Relaxed structures from a DFT study of the gas-phase oxidative addition Ru(C6H6) + H2 → RuH2(C6H6)

They can include metastable forms and fragments. Learned potentials proposed many of the starting structures.

An intermediate (6 C, 8 H and 1 Ru atoms, triplet), relaxed in ωB97X-D3(BJ):
15
pbc="F F F"
Ru -0.286 0.393 1.088
C -0.951 0.243 -1.063
H -1.915 0.499 -1.506
C -0.714 -1.075 -0.583
H -1.507 -1.823 -0.648
C 0.52 -1.412 0.029
H 0.693 -2.422 0.404
C 1.536 -0.418 0.147
H 2.485 -0.663 0.627
C 1.31 0.896 -0.349
H 2.083 1.659 -0.238
C 0.058 1.235 -0.941
H -0.12 2.249 -1.305
H -1.375 0.56 2.463
H -1.817 0.079 1.875
